Relaxed structures from a DFT study of Cu on Ti's site at the coherent twin boundary through the cations on (111) in TiN (Fm-3m)

They can include metastable forms and reference structures, such as a clean host or a free molecule. Learned potentials proposed many of the starting structures, and made any amorphous part.

A guest at one site (CuN126Ti125), relaxed in r2SCAN:
252
Lattice="8.9782 0 0 -4.4891 7.7754 0 0 0 34.3876" pbc="T T T"
Cu 1.496 0.864 0.995
Ti 5.985 3.456 1.147
Ti 1.496 6.048 1.131
Ti 4.461 0.865 1.163
Ti 7.51 0.865 1.163
Ti 0.013 3.431 1.163
Ti 2.98 3.431 1.163
Ti -1.511 6.071 1.163
Ti 4.504 6.071 1.163
N -0.037 1.75 2.408
N 3.03 1.75 2.408
N 5.985 1.726 2.367
N -1.495 4.32 2.367
N 1.496 4.32 2.368
N 4.488 4.32 2.367
N -2.993 6.868 2.408
N 0 6.911 2.368
N 2.992 6.911 2.368
Ti 0.023 0.014 3.555
Ti 2.969 0.014 3.555
Ti 1.496 2.565 3.555
Ti 4.528 2.614 3.613
Ti 7.443 2.614 3.613
Ti 5.985 5.139 3.613
Ti 0.006 5.187 3.578
Ti 2.987 5.187 3.578
Ti 1.496 7.768 3.578
N 1.496 0.864 4.821
N 4.486 0.861 4.82
N 7.485 0.861 4.82
N 0.004 3.454 4.82
N 2.989 3.454 4.82
N 1.496 6.048 4.822
N -1.495 6.052 4.82
N 4.488 6.052 4.82
N 5.985 3.456 4.857
Ti 0.005 1.725 6.044
Ti 2.988 1.725 6.044
Ti 5.985 1.741 6.041
Ti -1.508 4.313 6.041
Ti 1.496 4.325 6.043
Ti 4.501 4.313 6.041
Ti -2.993 6.917 6.044
Ti 0.004 6.909 6.043
Ti 2.988 6.909 6.043
N 0 0 7.23
N 2.993 0 7.23
N 5.985 0.001 7.231
N -1.493 2.59 7.234
N 1.496 2.592 7.23
N 4.485 2.59 7.234
N -2.993 5.188 7.234
N 0 5.183 7.231
N 2.993 5.183 7.231
Ti 1.496 0.864 8.525
Ti 4.489 0.863 8.524
Ti 7.482 0.863 8.524
Ti 0.001 3.456 8.524
Ti 2.992 3.456 8.524
Ti 5.985 3.456 8.534
Ti -1.495 6.048 8.524
Ti 1.496 6.048 8.53
Ti 4.488 6.048 8.524
N -0.001 0 9.82
N 2.993 0 9.82
N 5.985 0 9.82
N -1.495 2.591 9.821
N 1.496 2.593 9.82
N 4.488 2.591 9.821
N -2.993 5.185 9.821
N 0 5.184 9.82
N 2.993 5.184 9.82
Ti -0.001 1.728 11.007
Ti 2.993 1.728 11.007
Ti 5.985 1.727 11.008
Ti -1.496 4.32 11.008
Ti 1.496 4.32 11.01
Ti 4.489 4.32 11.008
Ti -2.993 6.911 11.007
Ti 0 6.911 11.01
Ti 2.993 6.911 11.01
N 1.496 0.864 12.227
N 4.489 0.864 12.229
N 7.482 0.864 12.229
N 0 3.455 12.229
N 2.993 3.455 12.229
N 5.985 3.456 12.228
N -1.497 6.047 12.229
N 1.496 6.048 12.228
N 4.49 6.047 12.229
Ti 0.001 0 13.467
Ti 2.992 0 13.467
Ti -1.496 2.592 13.467
Ti 1.496 2.591 13.467
Ti 4.489 2.592 13.467
Ti -2.993 5.183 13.467
Ti 0.001 5.184 13.467
Ti 2.992 5.184 13.467
Ti 1.496 7.774 13.467
N 0 1.728 14.681
N 2.993 1.728 14.681
N 5.985 1.728 14.681
N -1.496 4.32 14.681
N 1.496 4.32 14.681
N 4.489 4.32 14.681
N -2.993 6.912 14.681
N 0 6.911 14.681
N 2.993 6.911 14.681
Ti 1.496 0.864 15.897
Ti 4.49 0.864 15.897
Ti 7.481 0.864 15.897
Ti 0 3.456 15.897
Ti 2.993 3.456 15.897
Ti 5.985 3.456 15.897
Ti -1.496 6.047 15.897
Ti 1.496 6.048 15.898
Ti 4.489 6.047 15.897
N 0 0 17.122
N 2.993 0 17.122
N 5.985 0 17.122
N -1.496 2.592 17.122
N 1.496 2.592 17.122
N 4.489 2.592 17.122
N -2.993 5.184 17.122
N 0 5.184 17.122
N 2.993 5.184 17.122
Ti 0 1.728 18.347
Ti 2.993 1.728 18.347
Ti 5.985 1.728 18.347
Ti -1.496 4.32 18.347
Ti 1.496 4.32 18.347
Ti 4.489 4.32 18.347
Ti -2.993 6.911 18.347
Ti 0 6.911 18.347
Ti 2.993 6.911 18.347
N 1.496 0.864 19.563
N 4.489 0.864 19.563
N 7.482 0.864 19.563
N 0 3.456 19.563
N 2.993 3.456 19.563
N 5.985 3.456 19.563
N -1.496 6.048 19.563
N 1.496 6.048 19.563
N 4.489 6.048 19.563
Ti 0 0 20.777
Ti 2.993 0 20.777
Ti 5.985 0 20.777
Ti -1.496 2.592 20.778
Ti 1.496 2.592 20.777
Ti 4.489 2.592 20.778
Ti -2.993 5.184 20.778
Ti 0 5.183 20.777
Ti 2.993 5.183 20.777
N 0 1.728 22.015
N 2.993 1.728 22.015
N 5.985 1.728 22.015
N -1.496 4.32 22.015
N 1.496 4.32 22.015
N 4.489 4.32 22.015
N -2.993 6.912 22.015
N 0 6.911 22.015
N 2.993 6.911 22.015
Ti 1.496 0.864 23.235
Ti 4.489 0.864 23.235
Ti 7.482 0.864 23.235
Ti 0 3.456 23.235
Ti 2.993 3.456 23.235
Ti 5.985 3.456 23.234
Ti -1.497 6.047 23.235
Ti 1.496 6.048 23.234
Ti 4.489 6.047 23.235
N 0 0 24.425
N 2.993 0 24.425
N 5.985 -0.001 24.424
N -1.497 2.592 24.424
N 1.496 2.592 24.425
N 4.489 2.592 24.424
N -2.993 5.183 24.424
N 0.001 5.184 24.424
N 2.992 5.184 24.424
Ti 0.001 1.727 25.719
Ti 2.992 1.727 25.719
Ti 5.985 1.727 25.72
Ti -1.496 4.32 25.72
Ti 1.496 4.32 25.718
Ti 4.488 4.32 25.72
Ti -2.993 6.912 25.719
Ti 0 6.911 25.718
Ti 2.993 6.911 25.718
N 0 0 27.014
N 2.993 0 27.014
N 5.985 0.001 27.012
N -1.497 2.592 27.011
N 1.496 2.592 27.014
N 4.489 2.592 27.011
N -2.993 5.183 27.011
N -0.001 5.183 27.012
N 2.994 5.183 27.012
Ti 1.496 0.864 28.206
Ti 4.487 0.868 28.201
Ti 7.484 0.868 28.201
Ti -0.002 3.452 28.201
Ti 2.995 3.452 28.201
Ti 5.985 3.456 28.202
Ti -1.501 6.047 28.201
Ti 1.496 6.048 28.189
Ti 4.493 6.047 28.201
N 0 1.728 29.423
N 2.993 1.728 29.423
N 5.985 1.728 29.419
N -1.496 4.32 29.419
N 1.496 4.318 29.416
N 4.489 4.32 29.419
N -2.993 6.911 29.423
N -0.002 6.912 29.416
N 2.994 6.912 29.416
Ti 0.004 0.003 30.662
Ti 2.988 0.003 30.662
Ti 5.985 0 30.658
Ti -1.497 2.592 30.661
Ti 1.496 2.587 30.662
Ti 4.49 2.592 30.661
Ti -2.993 5.183 30.661
Ti 0 5.184 30.658
Ti 2.992 5.184 30.658
N 1.496 6.048 31.843
N 1.496 0.864 31.882
N 4.487 0.866 31.875
N 7.484 0.866 31.875
N -0.001 3.452 31.875
N 2.994 3.452 31.875
N 5.985 3.456 31.878
N -1.5 6.048 31.875
N 4.493 6.048 31.875
Ti 0.005 1.725 33.109
Ti 2.987 1.725 33.109
Ti 5.985 1.723 33.095
Ti -1.493 4.322 33.095
Ti 1.496 4.349 33.054
Ti 4.485 4.322 33.095
Ti -2.993 6.918 33.109
Ti 0.026 6.897 33.054
Ti 2.967 6.897 33.054
N 5.985 0.001 34.315
N -1.495 2.591 34.319
N 4.487 2.591 34.319
N 1.496 2.656 34.278
N -2.993 5.186 34.319
N -0.001 5.183 34.315
N 2.993 5.183 34.315
N -1.441 7.743 34.278
N 4.434 7.743 34.278
